Relaxed structures from a DFT study of ScCl3 adsorbed on Al/Sc-terminated Al3Sc(111) precovered with 16.4 Al per nm²

They can include metastable forms and reference structures, such as a clean host or a free molecule. Learned potentials proposed many of the starting structures, and made any amorphous part.

A slab (Al67Cl3Sc17), relaxed in rev-vdW-DF2 with the first 32 atoms held:
87
Lattice="11.5808 0 0 -5.7904 10.0292 0 0 0 27.5" pbc="T T F"
Sc 0 0 6
Al 2.895 0 6
Sc 5.79 0 6
Al 8.686 0 6
Al -1.448 2.507 6
Al 1.448 2.507 6
Al 4.343 2.507 6
Al 7.238 2.507 6
Sc -2.895 5.015 6
Al 0 5.015 6
Sc 2.895 5.015 6
Al 5.79 5.015 6
Al -4.343 7.522 6
Al -1.448 7.522 6
Al 1.448 7.522 6
Al 4.343 7.522 6
Al 1.448 0.836 8.364
Al 4.343 0.836 8.364
Al 7.238 0.836 8.364
Al 10.133 0.836 8.364
Sc 0 3.343 8.364
Al 2.895 3.343 8.364
Sc 5.79 3.343 8.364
Al 8.686 3.343 8.364
Al -1.448 5.85 8.364
Al 1.448 5.85 8.364
Al 4.343 5.85 8.364
Al 7.238 5.85 8.364
Sc -2.895 8.358 8.364
Al 0 8.358 8.364
Sc 2.895 8.358 8.364
Al 5.79 8.358 8.364
Al 0 1.679 10.709
Al 5.786 1.69 10.732
Sc 8.691 1.671 10.737
Al 1.449 4.186 10.739
Al 4.338 4.189 10.731
Sc -0.002 6.696 10.741
Al -4.334 9.184 10.727
Al -1.467 9.194 10.737
Al 1.429 9.199 10.721
Al 4.327 9.188 10.711
Sc 2.89 1.665 10.764
Al -1.454 4.194 10.764
Al 7.239 4.183 10.772
Al -2.899 6.667 10.771
Al 2.879 6.704 10.754
Sc 5.779 6.696 10.755
Sc 5.778 10.02 13.011
Sc 5.761 0.038 13.064
Al -1.39 2.507 13.094
Al 1.43 2.505 13.119
Al 4.345 2.546 13.111
Al 7.25 2.479 13.118
Al 0.021 4.981 13.124
Sc 2.916 5.034 13.11
Al 5.796 5.006 13.129
Al -4.323 7.526 13.133
Al -1.491 7.567 13.132
Al 2.86 10.01 13.089
Al 1.411 7.541 13.204
Al 4.314 7.558 13.153
Al 2.88 0.004 13.27
Sc 8.679 4.965 13.257
Al -1.231 5.974 15.314
Al 7.408 0.655 15.484
Al 0.436 1.463 15.526
Al 2.42 3.197 15.529
Al 1.542 5.911 15.51
Al -0.39 8.616 15.534
Al -5.004 8.717 15.542
Al 4.097 9.75 15.49
Al 4.969 1.653 15.56
Al 4.657 4.474 15.579
Al 7.012 6.093 15.56
Al 9.52 2.556 15.704
Al 7.058 3.399 15.673
Al 4.343 7.038 15.813
Al 2.814 0.386 16.173
Al 0.071 3.927 16.653
Al -2.724 7.757 16.74
Al 2.094 8.275 16.687
Al -2.779 4.823 17.119
Sc -0.123 6.699 17.87
Cl 0.41 4.434 18.899
Cl -2.053 7.905 18.981
Cl 1.756 8.028 18.964

A slab (Al67Cl3Sc17), relaxed in rev-vdW-DF2 with the first 32 atoms held:
87
Lattice="11.5808 0 0 -5.7904 10.0292 0 0 0 27.5" pbc="T T F"
Sc 0 0 6
Al 2.895 0 6
Sc 5.79 0 6
Al 8.686 0 6
Al -1.448 2.507 6
Al 1.448 2.507 6
Al 4.343 2.507 6
Al 7.238 2.507 6
Sc -2.895 5.015 6
Al 0 5.015 6
Sc 2.895 5.015 6
Al 5.79 5.015 6
Al -4.343 7.522 6
Al -1.448 7.522 6
Al 1.448 7.522 6
Al 4.343 7.522 6
Al 1.448 0.836 8.364
Al 4.343 0.836 8.364
Al 7.238 0.836 8.364
Al 10.133 0.836 8.364
Sc 0 3.343 8.364
Al 2.895 3.343 8.364
Sc 5.79 3.343 8.364
Al 8.686 3.343 8.364
Al -1.448 5.85 8.364
Al 1.448 5.85 8.364
Al 4.343 5.85 8.364
Al 7.238 5.85 8.364
Sc -2.895 8.358 8.364
Al 0 8.358 8.364
Sc 2.895 8.358 8.364
Al 5.79 8.358 8.364
Al 0.001 1.681 10.725
Al 5.789 1.707 10.707
Sc 8.685 1.673 10.749
Al 4.33 4.195 10.7
Al 2.879 6.702 10.734
Al -4.333 9.187 10.72
Al -1.486 9.189 10.717
Al 1.437 9.189 10.703
Al 4.333 9.192 10.691
Sc 2.879 1.678 10.784
Al -1.461 4.192 10.785
Al 1.438 4.183 10.754
Al 7.253 4.182 10.781
Al -2.894 6.656 10.752
Sc 0.002 6.689 10.781
Sc 5.784 6.689 10.769
Sc 5.757 0.038 12.944
Al 2.85 10.023 13.038
Sc 5.766 9.987 12.99
Al -1.397 2.492 13.119
Al 4.367 2.562 13.052
Sc 2.943 5.045 13.058
Al 5.825 4.99 13.13
Al -4.337 7.534 13.111
Al -1.452 7.538 13.114
Al 4.306 7.559 13.142
Al 0.079 5.042 13.191
Al 2.879 0.009 13.311
Al 1.438 2.47 13.308
Al 7.244 2.495 13.329
Sc -2.859 5.012 13.284
Al 1.423 7.551 13.35
Al 7.188 0.441 15.394
Al 4.651 1.353 15.395
Al 4.425 4.055 15.448
Al -0.727 8.769 15.382
Al -0.286 3.645 15.508
Al -2.912 7.212 15.489
Al 6.286 8.375 15.517
Al 3.865 9.442 15.45
Al 0.213 1.04 15.691
Al 9.154 2.197 15.666
Al 6.611 5.591 15.673
Al 4.091 6.745 15.706
Al 1.918 5.244 15.817
Al -0.542 6.192 15.816
Al 2.264 2.6 16.022
Al 1.665 7.906 16.442
Al -3.129 9.852 16.427
Al 6.699 2.922 16.512
Al -2.657 4.73 16.62
Sc 5.627 0.107 17.878
Cl -2.454 9.689 18.723
Cl 6.253 2.334 18.779
Cl 1.412 8.428 18.762

A slab (Al67Cl3Sc17), relaxed in rev-vdW-DF2 with the first 32 atoms held:
87
Lattice="11.5808 0 0 -5.7904 10.0292 0 0 0 27.5" pbc="T T F"
Sc 0 0 6
Al 2.895 0 6
Sc 5.79 0 6
Al 8.686 0 6
Al -1.448 2.507 6
Al 1.448 2.507 6
Al 4.343 2.507 6
Al 7.238 2.507 6
Sc -2.895 5.015 6
Al 0 5.015 6
Sc 2.895 5.015 6
Al 5.79 5.015 6
Al -4.343 7.522 6
Al -1.448 7.522 6
Al 1.448 7.522 6
Al 4.343 7.522 6
Al 1.448 0.836 8.364
Al 4.343 0.836 8.364
Al 7.238 0.836 8.364
Al 10.133 0.836 8.364
Sc 0 3.343 8.364
Al 2.895 3.343 8.364
Sc 5.79 3.343 8.364
Al 8.686 3.343 8.364
Al -1.448 5.85 8.364
Al 1.448 5.85 8.364
Al 4.343 5.85 8.364
Al 7.238 5.85 8.364
Sc -2.895 8.358 8.364
Al 0 8.358 8.364
Sc 2.895 8.358 8.364
Al 5.79 8.358 8.364
Al 0.002 1.681 10.726
Al 5.789 1.707 10.707
Sc 8.686 1.672 10.75
Al 4.331 4.195 10.7
Al 2.879 6.702 10.734
Al -4.332 9.187 10.72
Al -1.486 9.189 10.717
Al 1.437 9.188 10.703
Al 4.333 9.192 10.692
Sc 2.879 1.678 10.784
Al -1.46 4.191 10.785
Al 1.439 4.182 10.754
Al 7.253 4.182 10.78
Al -2.893 6.656 10.751
Sc 0.002 6.689 10.78
Sc 5.784 6.689 10.769
Sc 5.758 0.038 12.943
Al 2.85 10.023 13.039
Sc 5.767 9.986 12.991
Al -1.398 2.491 13.121
Al 4.367 2.561 13.052
Sc 2.944 5.044 13.058
Al 5.826 4.99 13.13
Al -4.335 7.533 13.112
Al -1.452 7.538 13.113
Al 4.306 7.557 13.143
Al 0.079 5.043 13.191
Al 2.88 0.009 13.312
Al 1.438 2.47 13.308
Al 7.245 2.495 13.329
Sc -2.858 5.012 13.283
Al 1.423 7.55 13.351
Al 7.192 0.441 15.393
Al 4.655 1.353 15.395
Al 4.428 4.055 15.447
Al -0.721 8.768 15.382
Al 3.869 9.44 15.45
Al -0.281 3.643 15.504
Al -2.905 7.209 15.489
Al 6.292 8.373 15.517
Al 0.218 1.037 15.693
Al 9.162 2.191 15.674
Al 6.616 5.59 15.672
Al 4.096 6.744 15.707
Al 1.923 5.243 15.819
Al -0.535 6.19 15.819
Al 2.267 2.6 16.021
Al 1.67 7.906 16.442
Al -3.123 9.851 16.427
Al 6.704 2.922 16.512
Al -2.652 4.728 16.618
Sc 5.635 0.109 17.878
Cl -2.445 9.689 18.724
Cl 6.261 2.336 18.779
Cl 1.417 8.429 18.762

A slab (Al67Cl3Sc17), relaxed in rev-vdW-DF2 with the first 32 atoms held:
87
Lattice="11.5808 0 0 -5.7904 10.0292 0 0 0 27.5" pbc="T T F"
Sc 0 0 6
Al 2.895 0 6
Sc 5.79 0 6
Al 8.686 0 6
Al -1.448 2.507 6
Al 1.448 2.507 6
Al 4.343 2.507 6
Al 7.238 2.507 6
Sc -2.895 5.015 6
Al 0 5.015 6
Sc 2.895 5.015 6
Al 5.79 5.015 6
Al -4.343 7.522 6
Al -1.448 7.522 6
Al 1.448 7.522 6
Al 4.343 7.522 6
Al 1.448 0.836 8.364
Al 4.343 0.836 8.364
Al 7.238 0.836 8.364
Al 10.133 0.836 8.364
Sc 0 3.343 8.364
Al 2.895 3.343 8.364
Sc 5.79 3.343 8.364
Al 8.686 3.343 8.364
Al -1.448 5.85 8.364
Al 1.448 5.85 8.364
Al 4.343 5.85 8.364
Al 7.238 5.85 8.364
Sc -2.895 8.358 8.364
Al 0 8.358 8.364
Sc 2.895 8.358 8.364
Al 5.79 8.358 8.364
Sc 2.885 1.679 10.732
Al 5.778 1.661 10.727
Sc 8.666 1.669 10.746
Al -1.454 4.181 10.715
Al 1.443 4.186 10.714
Al 4.349 4.178 10.722
Al 7.22 4.189 10.728
Al -2.898 6.707 10.728
Al 2.899 6.711 10.743
Al -1.463 9.188 10.744
Al -0.016 1.675 10.762
Sc 0.007 6.69 10.762
Sc 5.792 6.694 10.762
Al -4.368 9.213 10.753
Al 1.457 9.181 10.758
Al 4.333 9.197 10.769
Sc -2.901 5.039 13.039
Al 2.885 0.013 13.126
Al 8.641 0.055 13.143
Al 1.418 2.544 13.128
Al 4.347 2.496 13.112
Al 7.223 2.541 13.12
Al 10.083 2.547 13.079
Al -0.006 5.006 13.099
Sc 2.906 4.986 13.053
Al -4.337 7.547 13.136
Al -1.455 7.506 13.134
Al 4.372 7.48 13.144
Sc -0.032 10.014 13.109
Sc -0.006 0.062 13.242
Al 5.789 5.01 13.18
Al 1.445 7.496 13.22
Al 4.125 9.075 15.294
Al 6.293 1.803 15.54
Al 1.271 4.376 15.468
Al -1.195 5.313 15.531
Al 3.284 6.427 15.531
Al -4.089 8.972 15.537
Al 1.361 9.132 15.506
Al 4.033 0.574 15.577
Al 3.686 3.339 15.578
Al 8.27 3.551 15.554
Al -3.654 6.366 15.559
Al 1.625 1.62 15.699
Al -0.84 2.456 15.671
Al -1.39 8.034 15.772
Al 5.847 4.694 15.981
Al 8.631 1.086 16.671
Al 0.805 6.777 16.714
Al 5.642 7.301 16.725
Al 11.459 0.179 17.1
Sc 3.047 8.333 17.851
Cl 8.277 0.545 18.912
Cl 1.171 7.026 18.986
Cl 4.953 7.092 18.963

A slab (Al67Cl3Sc17), relaxed in rev-vdW-DF2 with the first 32 atoms held:
87
Lattice="11.5808 0 0 -5.7904 10.0292 0 0 0 27.5" pbc="T T F"
Sc 0 0 6
Al 2.895 0 6
Sc 5.79 0 6
Al 8.686 0 6
Al -1.448 2.507 6
Al 1.448 2.507 6
Al 4.343 2.507 6
Al 7.238 2.507 6
Sc -2.895 5.015 6
Al 0 5.015 6
Sc 2.895 5.015 6
Al 5.79 5.015 6
Al -4.343 7.522 6
Al -1.448 7.522 6
Al 1.448 7.522 6
Al 4.343 7.522 6
Al 1.448 0.836 8.364
Al 4.343 0.836 8.364
Al 7.238 0.836 8.364
Al 10.133 0.836 8.364
Sc 0 3.343 8.364
Al 2.895 3.343 8.364
Sc 5.79 3.343 8.364
Al 8.686 3.343 8.364
Al -1.448 5.85 8.364
Al 1.448 5.85 8.364
Al 4.343 5.85 8.364
Al 7.238 5.85 8.364
Sc -2.895 8.358 8.364
Al 0 8.358 8.364
Sc 2.895 8.358 8.364
Al 5.79 8.358 8.364
Al -0.008 1.68 10.74
Al 5.784 1.665 10.737
Sc 8.687 1.67 10.736
Al 1.424 4.175 10.722
Al 4.34 4.175 10.707
Al 2.885 6.705 10.711
Sc 5.777 6.682 10.737
Al -4.342 9.193 10.735
Al -1.461 9.188 10.745
Al 1.452 9.2 10.746
Al 4.344 9.207 10.734
Sc 2.884 1.673 10.752
Al -1.48 4.19 10.768
Al 7.232 4.171 10.768
Al -2.905 6.678 10.768
Sc -0.001 6.689 10.757
Sc 2.88 5.034 13.005
Sc 0.034 0.022 13.089
Al -1.421 2.532 13.126
Al 4.338 2.515 13.106
Al 7.171 2.494 13.125
Al -0.025 5.006 13.141
Al 5.741 4.966 13.105
Al -1.465 7.507 13.15
Al 1.488 7.534 13.133
Al 7.2 7.544 13.081
Al 4.33 7.56 13.114
Sc -0.014 9.99 13.116
Al 2.907 0.001 13.159
Al 8.705 0.023 13.197
Al 1.427 2.548 13.17
Sc 8.621 5.045 13.257
Al 8.583 3.085 15.324
Al 7.225 0.675 15.512
Al 10.442 1.008 15.524
Al 4.383 1.254 15.533
Al 3.868 3.837 15.52
Al 1.35 4.923 15.517
Al 3.541 6.554 15.532
Al 5.543 8.28 15.51
Al -1.094 5.937 15.6
Al -3.459 7.123 15.58
Al -1.342 8.72 15.575
Al -3.864 9.764 15.719
Al 6.108 5.45 15.764
Al 1.054 7.745 15.793
Al 1.639 2.263 15.896
Al 6.194 2.904 16.666
Al -0.65 3.465 16.697
Al 3.231 9.035 16.718
Al 8.466 4.993 17.15
Sc 8.746 1.751 17.875
Cl 6.52 2.411 18.912
Cl -0.791 2.796 18.938
Cl 3.169 9.49 18.98

A slab (Al67Sc16), relaxed in rev-vdW-DF2 with the first 32 atoms held:
83
Lattice="11.5808 0 0 -5.7904 10.0292 0 0 0 27.5" pbc="T T F"
Sc 0 0 6
Al 2.895 0 6
Sc 5.79 0 6
Al 8.686 0 6
Al -1.448 2.507 6
Al 1.448 2.507 6
Al 4.343 2.507 6
Al 7.238 2.507 6
Sc -2.895 5.015 6
Al 0 5.015 6
Sc 2.895 5.015 6
Al 5.79 5.015 6
Al -4.343 7.522 6
Al -1.448 7.522 6
Al 1.448 7.522 6
Al 4.343 7.522 6
Al 1.448 0.836 8.364
Al 4.343 0.836 8.364
Al 7.238 0.836 8.364
Al 10.133 0.836 8.364
Sc 0 3.343 8.364
Al 2.895 3.343 8.364
Sc 5.79 3.343 8.364
Al 8.686 3.343 8.364
Al -1.448 5.85 8.364
Al 1.448 5.85 8.364
Al 4.343 5.85 8.364
Al 7.238 5.85 8.364
Sc -2.895 8.358 8.364
Al 0 8.358 8.364
Sc 2.895 8.358 8.364
Al 5.79 8.358 8.364
Al -0.005 1.686 10.717
Al 5.788 1.697 10.743
Al 1.436 4.172 10.721
Al 4.345 4.172 10.709
Sc -0.004 6.697 10.742
Al 2.881 6.708 10.735
Sc 5.772 6.695 10.743
Al -4.339 9.181 10.715
Al -1.467 9.199 10.731
Al 1.432 9.205 10.715
Al 4.318 9.188 10.705
Sc 2.886 1.653 10.792
Sc 8.7 1.679 10.765
Al -1.46 4.197 10.802
Al 7.261 4.191 10.79
Al -2.901 6.666 10.774
Sc 2.922 5 13.013
Sc 5.744 10.022 12.988
Sc 5.763 0.04 13.053
Al 1.393 2.498 13.132
Al 4.331 2.542 13.148
Al 0.039 5.033 13.136
Al 5.802 5.012 13.117
Al -4.33 7.543 13.085
Al -1.511 7.595 13.096
Al 2.844 10.005 13.101
Al 7.252 2.502 13.159
Al 1.447 7.501 13.162
Al 4.339 7.527 13.195
Al -1.429 2.5 13.251
Al 2.842 0.011 13.409
Sc -2.87 5.03 13.364
Al 7.213 0.791 15.491
Al 0.31 1.401 15.525
Al 4.508 4.58 15.511
Al 6.823 6.134 15.51
Al -0.957 6.522 15.483
Al -5.029 8.739 15.458
Al -1.178 9.123 15.505
Al 3.975 9.708 15.503
Al 2.342 3.077 15.591
Al 1.761 5.714 15.565
Al 4.743 1.792 15.702
Al 6.944 3.474 15.676
Al -0.302 4.013 15.694
Al 1.424 8.25 15.845
Al 4.147 7.13 15.954
Al 9.326 2.329 16.072
Al 2.582 0.398 16.663
Al -2.686 4.96 16.8
Al -2.978 7.693 17.031
